Relaxed structures from a DFT study of Ta(CH3)2Cl2 adsorbed on Si-terminated TaSi2(10-12)

They can include metastable forms and reference structures, such as a clean host or a free molecule. Learned potentials proposed many of the starting structures, and made any amorphous part.

A slab (C2Cl2H6Si60Ta28), relaxed in rev-vdW-DF2 with the first 45 atoms held:
98
Lattice="14.3049 0 0 -4.6427 10.6756 0 0 0 25" pbc="T T F"
Si 10.787 1.638 6
Si 6.519 2.264 6.038
Si -0.298 5.197 6
Si 9.74 5.822 6.038
Si 2.923 8.755 6
Si -1.344 9.381 6.038
Si 13.721 0.529 6.488
Si 2.636 4.087 6.488
Si 5.857 7.646 6.488
Ta 8.317 0.564 6.88
Si 4.068 1.101 6.86
Ta 11.538 4.123 6.88
Si 7.289 4.66 6.86
Ta 0.454 7.681 6.88
Si 10.509 8.218 6.86
Ta 0.257 3.004 7.31
Ta 3.478 6.563 7.31
Ta 6.698 10.121 7.31
Ta 1.67 0.107 7.74
Ta 4.891 3.665 7.74
Ta 8.112 7.224 7.74
Si 9.069 3.049 7.759
Si -2.015 6.607 7.759
Si 1.205 10.166 7.759
Si 12.182 1.921 8.132
Si 1.098 5.48 8.132
Si 4.319 9.038 8.132
Si 6.761 2.045 8.581
Si 2.493 2.671 8.62
Si 9.981 5.604 8.581
Si 5.714 6.229 8.62
Si -1.103 9.162 8.581
Si 8.935 9.788 8.62
Si 9.695 0.936 9.069
Si -1.389 4.494 9.069
Si 1.831 8.053 9.069
Si 0.042 1.508 9.442
Si 3.263 5.067 9.442
Si 6.483 8.625 9.442
Ta 4.291 0.971 9.461
Ta 7.512 4.53 9.461
Ta 10.733 8.088 9.461
Ta 10.536 3.411 9.891
Ta -0.548 6.97 9.891
Ta 2.672 10.528 9.891
Ta 11.954 0.508 10.297
Si 5.062 3.439 10.335
Ta 0.854 4.078 10.3
Si 8.293 7.004 10.349
Ta 4.086 7.625 10.312
Si -2.823 10.556 10.309
Si 8.173 2.326 10.702
Si 11.383 5.884 10.739
Si 0.315 9.444 10.69
Si 2.697 2.45 11.211
Si 12.765 3.096 11.174
Si 5.909 5.95 11.17
Si 1.694 6.641 11.17
Si 4.901 10.209 11.169
Si 9.138 9.552 11.259
Si 5.638 1.381 11.736
Si -2.202 8.463 11.685
Si 8.881 4.909 11.771
Ta 0.288 1.417 11.998
Ta 3.496 4.959 12.024
Ta 6.711 8.572 11.974
Si 10.449 1.9 12.159
Si -0.683 5.467 12.212
Si 2.521 9.008 12.171
Ta 3.333 0.231 12.376
Ta 6.543 3.791 12.506
Ta 9.743 7.362 12.537
Ta 7.895 0.838 12.791
Ta 0.056 8.026 12.831
Si 1.132 3.816 12.937
Si 12.206 0.214 12.967
Ta 11.158 4.479 12.96
Si 4.396 7.317 12.97
Si 4.037 2.666 13.23
Si 7.082 6.43 13.204
Si -3.632 9.873 13.161
Si 12.787 2.546 13.546
Si 8.894 3.006 13.588
Si 1.66 6.183 13.572
Si -2.157 6.938 13.592
Si 4.779 9.64 13.571
Si 1.012 10.406 13.61
H 5.924 3.483 14.507
Ta 8.527 5.159 14.816
Cl 9.289 7.542 15.079
C 6.615 4.09 15.188
Cl 10.94 4.777 15.501
H 5.906 4.783 15.669
H 6.898 3.293 15.898
C 8.303 5.366 16.992
H 7.355 5.885 17.217
H 8.259 4.371 17.465
H 9.123 5.933 17.455

A slab (C2Cl2H6Si60Ta28), relaxed in rev-vdW-DF2 with the first 45 atoms held:
98
Lattice="14.3049 0 0 -4.6427 10.6756 0 0 0 25" pbc="T T F"
Si 10.787 1.638 6
Si 6.519 2.264 6.038
Si -0.298 5.197 6
Si 9.74 5.822 6.038
Si 2.923 8.755 6
Si -1.344 9.381 6.038
Si 13.721 0.529 6.488
Si 2.636 4.087 6.488
Si 5.857 7.646 6.488
Ta 8.317 0.564 6.88
Si 4.068 1.101 6.86
Ta 11.538 4.123 6.88
Si 7.289 4.66 6.86
Ta 0.454 7.681 6.88
Si 10.509 8.218 6.86
Ta 0.257 3.004 7.31
Ta 3.478 6.563 7.31
Ta 6.698 10.121 7.31
Ta 1.67 0.107 7.74
Ta 4.891 3.665 7.74
Ta 8.112 7.224 7.74
Si 9.069 3.049 7.759
Si -2.015 6.607 7.759
Si 1.205 10.166 7.759
Si 12.182 1.921 8.132
Si 1.098 5.48 8.132
Si 4.319 9.038 8.132
Si 6.761 2.045 8.581
Si 2.493 2.671 8.62
Si 9.981 5.604 8.581
Si 5.714 6.229 8.62
Si -1.103 9.162 8.581
Si 8.935 9.788 8.62
Si 9.695 0.936 9.069
Si -1.389 4.494 9.069
Si 1.831 8.053 9.069
Si 0.042 1.508 9.442
Si 3.263 5.067 9.442
Si 6.483 8.625 9.442
Ta 4.291 0.971 9.461
Ta 7.512 4.53 9.461
Ta 10.733 8.088 9.461
Ta 10.536 3.411 9.891
Ta -0.548 6.97 9.891
Ta 2.672 10.528 9.891
Ta 11.927 0.516 10.294
Si 5.058 3.459 10.342
Ta 0.87 4.057 10.33
Si 8.266 7.012 10.308
Ta 4.083 7.648 10.301
Si -2.816 10.56 10.306
Si 8.18 2.309 10.736
Si 11.403 5.877 10.677
Si 0.349 9.42 10.686
Si 2.788 2.445 11.089
Si 12.775 3.044 11.157
Si 5.915 6.07 11.232
Si 1.723 6.586 11.177
Si 4.883 10.2 11.164
Si 9.137 9.602 11.279
Si 5.696 1.382 11.621
Si 8.925 4.925 11.634
Si -2.223 8.452 11.69
Ta 6.717 8.569 12.024
Ta 0.347 1.403 12.058
Ta 3.531 4.912 12.091
Si -0.768 5.484 12.138
Si 10.367 1.936 12.254
Si 2.437 9.133 12.274
Ta 3.375 0.149 12.386
Ta 6.593 3.878 12.376
Ta 9.781 7.359 12.359
Ta 0.025 7.945 12.748
Ta 11.14 4.478 12.822
Si 12.25 0.357 12.931
Si 4.218 7.518 12.923
Ta 7.862 0.999 12.999
Si 0.986 3.937 13.031
Si 7.481 6.314 13.136
Si -3.672 9.732 13.265
Si 2.654 2.339 13.486
Si 12.933 2.833 13.592
Si 8.888 3.477 13.617
Si 1.739 6.252 13.616
Si -2.217 6.863 13.627
Si 5.039 9.912 13.571
Ta 5.126 1.905 14.083
Si 0.792 10.038 14.056
Cl 5.007 4.48 14.3
Cl 7.274 1.601 15.429
H 2.249 8.94 15.769
C 1.204 9.292 15.777
H 0.549 8.44 16.004
C 4.175 1.9 16.155
H 3.533 1.015 16.292
H 3.565 2.786 16.392
H 1.089 10.06 16.555
H 4.975 1.847 16.911

A slab (C2Cl2H6Si60Ta28), relaxed in rev-vdW-DF2 with the first 45 atoms held:
98
Lattice="14.3049 0 0 -4.6427 10.6756 0 0 0 25" pbc="T T F"
Si 10.787 1.638 6
Si 6.519 2.264 6.038
Si -0.298 5.197 6
Si 9.74 5.822 6.038
Si 2.923 8.755 6
Si -1.344 9.381 6.038
Si 13.721 0.529 6.488
Si 2.636 4.087 6.488
Si 5.857 7.646 6.488
Ta 8.317 0.564 6.88
Si 4.068 1.101 6.86
Ta 11.538 4.123 6.88
Si 7.289 4.66 6.86
Ta 0.454 7.681 6.88
Si 10.509 8.218 6.86
Ta 0.257 3.004 7.31
Ta 3.478 6.563 7.31
Ta 6.698 10.121 7.31
Ta 1.67 0.107 7.74
Ta 4.891 3.665 7.74
Ta 8.112 7.224 7.74
Si 9.069 3.049 7.759
Si -2.015 6.607 7.759
Si 1.205 10.166 7.759
Si 12.182 1.921 8.132
Si 1.098 5.48 8.132
Si 4.319 9.038 8.132
Si 6.761 2.045 8.581
Si 2.493 2.671 8.62
Si 9.981 5.604 8.581
Si 5.714 6.229 8.62
Si -1.103 9.162 8.581
Si 8.935 9.788 8.62
Si 9.695 0.936 9.069
Si -1.389 4.494 9.069
Si 1.831 8.053 9.069
Si 0.042 1.508 9.442
Si 3.263 5.067 9.442
Si 6.483 8.625 9.442
Ta 4.291 0.971 9.461
Ta 7.512 4.53 9.461
Ta 10.733 8.088 9.461
Ta 10.536 3.411 9.891
Ta -0.548 6.97 9.891
Ta 2.672 10.528 9.891
Ta 11.955 0.52 10.302
Si 5.042 3.438 10.307
Ta 0.857 4.074 10.303
Ta 4.084 7.63 10.284
Si -2.819 10.563 10.312
Si 8.305 7.011 10.362
Si 8.186 2.314 10.691
Si 11.388 5.889 10.737
Si 0.312 9.442 10.681
Si 12.763 3.09 11.17
Si 5.889 5.991 11.23
Si 1.692 6.632 11.156
Si 4.909 10.206 11.155
Si 2.705 2.469 11.269
Si 9.126 9.544 11.257
Si 5.656 1.36 11.697
Si 8.941 4.87 11.717
Si -2.189 8.466 11.673
Ta 0.286 1.421 11.999
Ta 3.508 4.963 12.018
Ta 6.703 8.563 11.978
Si 10.389 1.933 12.191
Si -0.679 5.467 12.217
Si 2.504 9.026 12.175
Ta 3.348 0.239 12.376
Ta 6.573 3.766 12.373
Ta 9.736 7.343 12.594
Ta 7.901 0.857 12.798
Ta 0.066 8.034 12.821
Si 1.126 3.835 12.946
Ta 11.162 4.496 12.949
Si 4.275 7.414 12.897
Si 12.186 0.213 12.958
Si -3.628 9.892 13.131
Si 4.199 2.684 13.239
Si 7.201 6.409 13.236
Si 12.745 2.507 13.553
Si 1.696 6.208 13.566
Si -2.125 6.955 13.586
Si 4.893 9.734 13.567
Si 1.014 10.433 13.627
Si 8.721 3.027 13.794
Ta 8.913 5.306 14.784
H 5.52 5.857 14.798
C 6.564 6.082 15.077
Cl 9.457 7.742 15.166
Cl 11.217 4.84 15.467
H 6.838 5.177 15.667
H 6.601 6.967 15.726
C 8.726 5.28 16.998
H 8.441 4.237 17.244
H 7.948 5.946 17.402
H 9.658 5.492 17.538

A slab (C2Cl2H6Si60Ta28), relaxed in rev-vdW-DF2 with the first 45 atoms held:
98
Lattice="14.3049 0 0 -4.6427 10.6756 0 0 0 25" pbc="T T F"
Si 10.787 1.638 6
Si 6.519 2.264 6.038
Si -0.298 5.197 6
Si 9.74 5.822 6.038
Si 2.923 8.755 6
Si -1.344 9.381 6.038
Si 13.721 0.529 6.488
Si 2.636 4.087 6.488
Si 5.857 7.646 6.488
Ta 8.317 0.564 6.88
Si 4.068 1.101 6.86
Ta 11.538 4.123 6.88
Si 7.289 4.66 6.86
Ta 0.454 7.681 6.88
Si 10.509 8.218 6.86
Ta 0.257 3.004 7.31
Ta 3.478 6.563 7.31
Ta 6.698 10.121 7.31
Ta 1.67 0.107 7.74
Ta 4.891 3.665 7.74
Ta 8.112 7.224 7.74
Si 9.069 3.049 7.759
Si -2.015 6.607 7.759
Si 1.205 10.166 7.759
Si 12.182 1.921 8.132
Si 1.098 5.48 8.132
Si 4.319 9.038 8.132
Si 6.761 2.045 8.581
Si 2.493 2.671 8.62
Si 9.981 5.604 8.581
Si 5.714 6.229 8.62
Si -1.103 9.162 8.581
Si 8.935 9.788 8.62
Si 9.695 0.936 9.069
Si -1.389 4.494 9.069
Si 1.831 8.053 9.069
Si 0.042 1.508 9.442
Si 3.263 5.067 9.442
Si 6.483 8.625 9.442
Ta 4.291 0.971 9.461
Ta 7.512 4.53 9.461
Ta 10.733 8.088 9.461
Ta 10.536 3.411 9.891
Ta -0.548 6.97 9.891
Ta 2.672 10.528 9.891
Ta 11.945 0.503 10.322
Si 5.028 3.435 10.306
Ta 0.855 4.077 10.311
Si 8.276 7.003 10.311
Si -2.823 10.557 10.3
Ta 4.095 7.668 10.418
Si 8.177 2.324 10.736
Si 11.394 5.891 10.714
Si 0.276 9.442 10.682
Si 6.011 6.004 11.114
Si 2.7 2.457 11.244
Si 12.784 3.091 11.163
Si 1.71 6.663 11.211
Si 9.165 9.571 11.226
Si 4.953 10.28 11.173
Si 5.671 1.363 11.731
Si 8.92 4.897 11.67
Si -2.219 8.496 11.687
Ta 0.296 1.382 11.998
Ta 3.49 4.941 12.037
Ta 6.779 8.515 12.001
Si 10.381 1.898 12.093
Si 2.371 9.056 12.114
Si -0.696 5.497 12.226
Ta 3.318 0.235 12.371
Ta 6.512 3.814 12.381
Ta 9.758 7.351 12.389
Ta 7.957 0.92 12.923
Si 1.099 3.849 12.941
Ta 11.143 4.463 12.936
Ta 0.021 8.046 12.861
Si 12.2 0.245 13.043
Si 4.13 2.649 13.244
Si 4.973 6.737 13.225
Si 4.479 9.038 13.153
Si -3.758 9.791 13.24
Si 7.416 6.225 13.288
Si 12.93 2.534 13.55
Si 1.628 6.192 13.604
Si -2.25 6.957 13.589
Si 0.952 10.44 13.622
Si 8.599 3.433 13.761
Ta 10.638 2.154 14.664
Cl 9.014 0.307 15.184
C 11.461 4.402 15.266
H -1.812 4.766 15.384
H 10.746 5.142 15.651
Cl 8.625 3.44 16.045
H 11.448 3.586 16.038
H 11.729 0.339 16.451
C 11.555 1.422 16.573
H 12.515 1.871 16.869
H 10.848 1.545 17.413

A slab (C2Cl2H6Si60Ta28), relaxed in rev-vdW-DF2 with the first 45 atoms held:
98
Lattice="14.3049 0 0 -4.6427 10.6756 0 0 0 25" pbc="T T F"
Si 10.787 1.638 6
Si 6.519 2.264 6.038
Si -0.298 5.197 6
Si 9.74 5.822 6.038
Si 2.923 8.755 6
Si -1.344 9.381 6.038
Si 13.721 0.529 6.488
Si 2.636 4.087 6.488
Si 5.857 7.646 6.488
Ta 8.317 0.564 6.88
Si 4.068 1.101 6.86
Ta 11.538 4.123 6.88
Si 7.289 4.66 6.86
Ta 0.454 7.681 6.88
Si 10.509 8.218 6.86
Ta 0.257 3.004 7.31
Ta 3.478 6.563 7.31
Ta 6.698 10.121 7.31
Ta 1.67 0.107 7.74
Ta 4.891 3.665 7.74
Ta 8.112 7.224 7.74
Si 9.069 3.049 7.759
Si -2.015 6.607 7.759
Si 1.205 10.166 7.759
Si 12.182 1.921 8.132
Si 1.098 5.48 8.132
Si 4.319 9.038 8.132
Si 6.761 2.045 8.581
Si 2.493 2.671 8.62
Si 9.981 5.604 8.581
Si 5.714 6.229 8.62
Si -1.103 9.162 8.581
Si 8.935 9.788 8.62
Si 9.695 0.936 9.069
Si -1.389 4.494 9.069
Si 1.831 8.053 9.069
Si 0.042 1.508 9.442
Si 3.263 5.067 9.442
Si 6.483 8.625 9.442
Ta 4.291 0.971 9.461
Ta 7.512 4.53 9.461
Ta 10.733 8.088 9.461
Ta 10.536 3.411 9.891
Ta -0.548 6.97 9.891
Ta 2.672 10.528 9.891
Ta 11.949 0.523 10.333
Si 5.043 3.435 10.318
Ta 0.868 4.093 10.291
Si 8.257 6.988 10.308
Ta 4.082 7.632 10.295
Si -2.786 10.582 10.327
Si 8.181 2.324 10.694
Si 11.403 5.891 10.671
Si 0.312 9.445 10.706
Si 12.779 3.102 11.187
Si 1.69 6.654 11.17
Si 9.085 9.533 11.205
Si 4.91 10.203 11.164
Si 2.67 2.448 11.273
Si 5.912 6.011 11.25
Si 5.66 1.331 11.708
Si 8.862 4.922 11.708
Si -2.2 8.447 11.755
Ta 0.24 1.406 11.99
Ta 3.497 4.983 12.015
Ta 6.699 8.511 12.01
Si 10.416 1.904 12.224
Si -0.662 5.471 12.174
Si 2.536 9.04 12.206
Ta 6.561 3.789 12.383
Ta 9.768 7.321 12.352
Ta 3.312 0.243 12.497
Ta 7.915 0.914 12.841
Ta 11.132 4.484 12.788
Ta 0.054 8.031 12.845
Si 1.111 3.816 12.939
Si 4.326 7.4 12.936
Si 12.182 0.22 13.061
Si -3.749 9.848 13.073
Si 4.236 2.738 13.165
Si 7.357 6.241 13.238
Si 8.888 3.311 13.61
Si 1.651 6.166 13.574
Si -2.144 6.761 13.612
Si 4.944 9.784 13.562
Si 1.033 10.427 13.634
Si 12.68 2.682 13.687
H 9.386 7.972 14.496
C 9.961 8.935 14.67
Ta -0.267 0.94 14.901
Cl 2.34 0.67 15.062
H -3.472 8.703 15.297
H 9.182 9.432 15.308
H 7.258 9.944 16.023
C 12.534 0.129 16.284
Cl 0.132 2.699 16.386
H 11.866 0.986 16.48
H 8.416 10.586 17.235
